Relaxed surfaces of Ba4ZnGaN4 (P-1)

Miller indices refer to the conventional cell with roughly a = 7.0 Å, b = 8.3 Å, c = 8.3 Å, alpha = 90.0°, beta = 107.2°, gamma = 107.1°. A slab's termination, or an adsorbate's site, needn't be the most stable one. Unless it was free, the lattice is the bulk crystal's, which may come from another functional.

A (01-1) slab (16 Ba, 4 Ga, 16 N and 4 Zn atoms), relaxed in r2SCAN+rVV10:
40
Lattice="7.0704 0 0 -2.1356 10.659 0 0 0 25.2623" pbc="T T F"
Ga 4.139 1.299 8.159
Ba 0.184 3.216 8.318
Ba 3.609 4.851 8.265
Zn -0.408 6.664 8.307
Ba 2.635 8.414 8.257
Ba -1.095 10.127 8.284
N 5.772 0.628 8.37
N 2.54 2.052 8.37
N 1.248 5.887 8.441
N 5.001 7.429 8.405
N 3.824 4.642 10.939
N 0.005 3.209 10.976
N 2.444 8.581 11.032
N -0.894 10.1 11.018
Ba 4.858 7.516 11.135
Zn 0.776 9.332 11.078
Ba 5.93 0.547 11.214
Ba 2.421 2.124 11.206
Ba 1.439 5.855 11.154
Ga 5.566 4.215 11.424
Ga -0.574 6.364 13.838
Ba -0.937 10.032 14.048
Ba 0.134 3.064 14.127
Ba 3.553 4.724 14.108
Ba 2.572 8.455 14.056
N 5.886 0.479 14.245
Zn 4.216 1.247 14.184
N 2.549 1.998 14.231
N 1.168 5.937 14.324
N 4.988 7.37 14.286
N 3.744 4.693 16.821
N -0.008 3.15 16.857
Ba 4.808 7.363 16.944
N 2.452 8.527 16.892
N -0.779 9.951 16.892
Ba 6.087 0.452 16.978
Ba 2.358 2.165 17.005
Zn 5.4 3.916 16.956
Ba 1.383 5.728 16.997
Ga 0.854 9.28 17.103

A (01-1) slab (16 Ba, 4 Ga, 16 N and 4 Zn atoms), relaxed in r2SCAN+rVV10:
40
Lattice="7.0704 0 0 -2.1356 10.659 0 0 0 24.7328" pbc="T T F"
Ba 1.549 5.801 7.938
Ba 4.778 7.604 7.911
Ba 6.046 0.521 8.024
Ba 2.351 2.14 8.029
Zn 0.78 9.286 8.033
N 3.789 4.592 8.128
N 2.43 8.526 8.136
N -0.013 3.149 8.153
N -0.879 10.046 8.151
Ga 5.592 4.265 8.325
Ga -0.567 6.331 10.432
N 5.894 0.526 10.82
Zn 4.236 1.283 10.84
N 2.578 2.026 10.808
N 1.213 5.96 10.829
N 5.041 7.413 10.832
Ba 2.591 8.453 10.929
Ba -0.919 10.007 10.934
Ba 0.168 3.065 10.963
Ba 3.557 4.771 10.951
Ba 6.067 0.439 13.782
Ba 2.386 2.145 13.769
Ba 1.338 5.862 13.799
Ba 4.898 7.416 13.804
N -0.024 3.184 13.924
Zn 5.388 3.927 13.893
N 3.73 4.684 13.913
N 2.448 8.456 13.9
N -0.795 9.909 13.903
Ga 0.985 9.538 14.301
Ga 4.032 0.945 16.408
N 5.835 0.618 16.605
N 2.567 2.061 16.58
N 1.298 5.823 16.582
N 5.058 7.343 16.597
Ba 0.203 3.07 16.704
Ba 3.578 4.689 16.709
Zn -0.361 6.583 16.7
Ba 2.711 8.265 16.822
Ba -1.131 10.068 16.795

A (001) slab (16 Ba, 4 Ga, 16 N and 4 Zn atoms), relaxed in r2SCAN+rVV10:
40
Lattice="7.0704 0 0 -2.4387 7.9545 0 0 0 30.2888" pbc="T T F"
Ba 5.217 2.735 7.916
Ba 3.852 6.569 7.889
Ga 0.603 7.827 8.994
Zn 1.895 3.827 9.146
N -1.058 7.301 9.186
N 4.744 0.371 9.274
N 0.181 3.296 9.342
N 3.66 4.39 9.326
Ba -0.059 1.052 10.76
Ba -1.24 5.074 10.775
Ba 3.41 2.164 11.774
Ba 2.201 6.093 11.797
N 4.501 6.842 12.711
N 5.724 2.818 12.832
Zn 0.364 3.358 13.228
N 0.761 7.857 13.394
N 2.082 3.903 13.536
Ga -1.015 7.328 13.637
Ba 5.562 0.68 14.551
Ba 4.454 4.569 14.555
Ba 2.256 1.866 15.733
Ba 1.148 5.756 15.737
Ga -1.784 7.061 16.651
N 4.627 2.532 16.753
N 3.511 6.532 16.895
Zn -0.725 3.077 17.06
N 0.986 3.617 17.457
N -0.23 7.548 17.578
Ba 4.509 0.343 18.492
Ba 3.3 4.271 18.515
Ba 0.879 1.361 19.513
Ba -0.302 5.383 19.529
N -0.542 3.139 20.947
N 3.05 2.045 20.963
N 1.965 6.065 21.014
Zn 4.815 2.609 21.143
N -1.741 7.088 21.103
Ga 3.668 6.562 21.295
Ba 1.492 3.7 22.372
Ba 0.42 7.82 22.4
